Relaxed crystal structures

Ge3Se4 (P-3m1), relaxed in r2SCAN+rVV10:
{"group": "P-3m1", "cell": {"a": 3.766, "c": 13.239}, "sites": [["Ge", "1a", 0, 0, 0], ["Ge", "2d", "1/3", "2/3", 0.2591], ["Se", "2c", 0, 0, 0.3624], ["Se", "2d", "1/3", "2/3", 0.8835]]}

Ge3Se4 (Fd-3m), relaxed in r2SCAN+rVV10:
{"group": "Fd-3m", "origin": 2, "cell": {"a": 11.1}, "sites": [["Ge", "8a", 0.125, 0.125, 0.125], ["Ge", "16d", 0.5, 0.5, 0.5], ["Se", "32e", 0.2511, 0.2511, 0.2511]]}

Ge3Se4 (Pm), relaxed in r2SCAN+rVV10:
{"group": "Pm", "cell": {"a": 3.944, "b": 3.845, "c": 11.428, "beta": 91.49}, "sites": [["Ge", "1a", 0, 0, 0], ["Se", "1a", 0.5088, 0, 0.1264], ["Se", "1b", -0.0191, 0.5, 0.8696], ["Ge", "1a", 0.5477, 0, 0.3918], ["Se", "1b", 0.9974, 0.5, 0.3774], ["Ge", "1b", 0.0681, 0.5, 0.603], ["Se", "1a", 0.5156, 0, 0.6173]]}

Ge3Se4 (Pm), relaxed in r2SCAN+rVV10:
{"group": "Pm", "cell": {"a": 6.413, "b": 3.73, "c": 15.268, "beta": 102.2}, "sites": [["Se", "1a", 0.0126, 0, 0.075], ["Ge", "1a", 0.0678, 0, 0.9269], ["Se", "1a", 0.4289, 0, 0.9084], ["Ge", "1a", 0.6329, 0, 0.0565], ["Se", "1b", 0.8942, 0.5, 0.8423], ["Se", "1b", 0.5442, 0.5, 0.1411], ["Se", "1a", 0.5371, 0, 0.3353], ["Se", "1b", 0.0423, 0.5, 0.3321], ["Ge", "1a", -0.0805, 0, 0.4226], ["Ge", "1b", 0.4172, 0.5, 0.4257], ["Ge", "1a", 0.319, 0, 0.555], ["Ge", "1b", 0.8225, 0.5, 0.5546], ["Se", "1a", 0.6982, 0, 0.6439], ["Se", "1b", 0.2012, 0.5, 0.6467]]}

Ge3Se4 (C2/m), relaxed in r2SCAN+rVV10:
{"group": "C2/m", "cell": {"a": 27.037, "b": 3.637, "c": 7.726, "beta": 98.22}, "sites": [["Ge", "4i", 0.0919, 0, 0.7945], ["Ge", "4i", 0.1438, 0, 0.0839], ["Ge", "4i", 0.1434, 0, 0.5562], ["Se", "4i", 0.0871, 0, 0.2914], ["Se", "4i", 0.5345, 0, 0.7672], ["Se", "4i", 0.701, 0, 0.1051], ["Se", "4i", 0.7006, 0, 0.593]]}

Ge3Se4 (P-3), relaxed in r2SCAN+rVV10:
{"group": "P-3", "cell": {"a": 6.505, "c": 30.438}, "sites": [["Ge", "2d", "1/3", "2/3", 0.0396], ["Ge", "2d", "1/3", "2/3", 0.9594], ["Se", "6g", 0.3257, -0.0014, 0.0698], ["Se", "6g", 0.0075, 0.6676, 0.1774], ["Ge", "2c", 0, 0, 0.2074], ["Ge", "2c", 0, 0, 0.2875], ["Ge", "2d", "1/3", "2/3", 0.7931], ["Ge", "2d", "1/3", "2/3", 0.7129], ["Se", "6g", 0.6608, 0.6662, 0.3173], ["Se", "2c", 0, 0, 0.4243], ["Se", "2d", "1/3", "2/3", 0.4241], ["Se", "2d", "1/3", "2/3", 0.5757], ["Ge", "6g", 0.6668, 0.0002, 0.4681]]}

Ge3Se4 (C2/m), relaxed in r2SCAN+rVV10:
{"group": "C2/m", "cell": {"a": 6.502, "b": 11.272, "c": 30.696, "beta": 94.33}, "sites": [["Ge", "8j", 0.0153, 0.3336, 0.0399], ["Se", "4i", 0.3556, 0, 0.0703], ["Se", "8j", 0.8627, 0.1637, 0.0693], ["Se", "4i", 0.0558, 0, 0.1786], ["Se", "8j", 0.5479, 0.1636, 0.1793], ["Ge", "8j", 0.3952, 0.3334, 0.2087], ["Ge", "8j", 0.4249, 0.3336, 0.2884], ["Se", "4i", 0.7641, 0, 0.3186], ["Se", "8j", 0.272, 0.1639, 0.3181], ["Se", "4i", 0.4733, 0, 0.4246], ["Se", "8j", 0.4733, 0.3333, 0.4247], ["Ge", "4i", 0.1554, 0, 0.4683], ["Ge", "8j", 0.1556, 0.3333, 0.4683]]}

Ge3Se4 (C2/m), relaxed in r2SCAN+rVV10:
{"group": "C2/m", "cell": {"a": 13.908, "b": 7.448, "c": 9.93, "beta": 132.14}, "sites": [["Ge", "8j", 0.3429, 0.2499, 0.1651], ["Ge", "4i", 0.6747, 0, 0.4141], ["Se", "4i", 0.3006, 0, 0.2741], ["Se", "4i", 0.8154, 0, 0.2917], ["Se", "8j", 0.5395, 0.2635, 0.2357]]}

Ge3Se4 (P21/m), relaxed in r2SCAN+rVV10:
{"group": "P2_1/m", "cell": {"a": 6.717, "b": 7.538, "c": 6.969, "beta": 89.74}, "sites": [["Ge", "4f", 0.5169, -0.0001, 0.1721], ["Ge", "2e", -0.0085, 0.25, 0.0208], ["Se", "2e", 0.3195, 0.25, 0.2911], ["Se", "2e", 0.3163, 0.75, 0.2816], ["Se", "4f", 0.8445, -0.0008, 0.2666]]}

Ge2Se3 (C2), relaxed in r2SCAN+rVV10:
{"group": "C2", "cell": {"a": 7.33, "b": 11.105, "c": 7.076, "beta": 104.46}, "sites": [["Ge", "4c", 0.0584, 0, 0.1734], ["Ge", "4c", 0.1704, 0.318, 0.0628], ["Se", "4c", 0.2243, 0.8151, 0.2311], ["Se", "4c", 0.2282, 0.9862, 0.7275], ["Se", "4c", 0.2358, 0.6597, 0.7024]]}

GeSe2 (Pmc21), relaxed in r2SCAN+rVV10:
{"group": "Pmc2_1", "cell": {"a": 3.657, "b": 6.971, "c": 6.241}, "sites": [["Ge", "2a", 0, 0.8529, 0.105], ["Se", "2a", 0, 0.1723, 0.9843], ["Se", "2b", 0.5, 0.6671, 0.9734]]}

Ge3Se4 (P3), relaxed in r2SCAN+rVV10:
{"group": "P3", "cell": {"a": 6.486, "c": 30.691}, "sites": [["Ge", "1b", "1/3", "2/3", 0.0402], ["Ge", "1b", "1/3", "2/3", 0.96], ["Ge", "1c", "2/3", "1/3", 0.0404], ["Ge", "1c", "2/3", "1/3", 0.9598], ["Se", "3d", 0.3274, -0.0005, 0.0705], ["Se", "3d", 0.3274, -0.0005, 0.9297], ["Se", "3d", 0.0064, 0.6677, 0.1772], ["Se", "3d", 0.0039, 0.6661, 0.3181], ["Ge", "1a", 0, 0, 0.2076], ["Ge", "1a", 0, 0, 0.2879], ["Ge", "1c", "2/3", "1/3", 0.207], ["Ge", "1c", "2/3", "1/3", 0.2874], ["Se", "3d", 0.0064, 0.6677, 0.8231], ["Se", "3d", 0.004, 0.6661, 0.6821], ["Ge", "1a", 0, 0, 0.7926], ["Ge", "1a", 0, 0, 0.7123], ["Ge", "1c", "2/3", "1/3", 0.7932], ["Ge", "1c", "2/3", "1/3", 0.7127], ["Se", "1a", 0, 0, 0.4246], ["Se", "1b", "1/3", "2/3", 0.4245], ["Se", "1c", "2/3", "1/3", 0.4246], ["Se", "1a", 0, 0, 0.5752], ["Se", "1b", "1/3", "2/3", 0.5753], ["Se", "1c", "2/3", "1/3", 0.5752], ["Ge", "3d", 0.3333, 0.0003, 0.4683], ["Ge", "3d", 0.6668, 0.0002, 0.5316]]}

Ge3Se4 (P-3), relaxed in r2SCAN:
{"group": "P-3", "cell": {"a": 6.549, "c": 31.775}, "sites": [["Ge", "2d", "1/3", "2/3", 0.0383], ["Ge", "2d", "1/3", "2/3", 0.9612], ["Se", "6g", 0.3324, -0.0009, 0.0676], ["Se", "6g", 0.0008, 0.6672, 0.1803], ["Ge", "2c", 0, 0, 0.2095], ["Ge", "2c", 0, 0, 0.2865], ["Ge", "2d", "1/3", "2/3", 0.7908], ["Ge", "2d", "1/3", "2/3", 0.7137], ["Se", "6g", 0.6667, 0.6664, 0.3156], ["Se", "2c", 0, 0, 0.4271], ["Se", "2d", "1/3", "2/3", 0.427], ["Se", "2d", "1/3", "2/3", 0.5729], ["Ge", "6g", 0.6668, 0.0002, 0.4689]]}

Ge3Se4 (P-1), relaxed in r2SCAN+rVV10:
{"group": "P-1", "cell": {"a": 6.914, "b": 7.731, "c": 8.191, "alpha": 76.74, "beta": 66.57, "gamma": 89.19}, "sites": [["Ge", "2i", 0.1891, 0.2394, 0.3764], ["Ge", "2i", 0.2785, 0.7967, 0.699], ["Ge", "2i", 0.3063, 0.9362, 0.3872], ["Se", "2i", 0.0718, 0.3349, 0.1347], ["Se", "2i", 0.0822, 0.7513, 0.332], ["Se", "2i", 0.3428, 0.0217, 0.8345], ["Se", "2i", 0.4889, 0.4344, 0.2938]]}

Ge3Se4 (P-1), relaxed in r2SCAN:
{"group": "P-1", "cell": {"a": 6.927, "b": 8.04, "c": 8.507, "alpha": 75.92, "beta": 66.45, "gamma": 88.84}, "sites": [["Ge", "2i", 0.1873, 0.2337, 0.3769], ["Ge", "2i", 0.2787, 0.8034, 0.6938], ["Ge", "2i", 0.3055, 0.9404, 0.3912], ["Se", "2i", 0.0695, 0.3287, 0.1432], ["Se", "2i", 0.0854, 0.757, 0.3428], ["Se", "2i", 0.3443, 0.0162, 0.8252], ["Se", "2i", 0.4865, 0.4192, 0.3037]]}
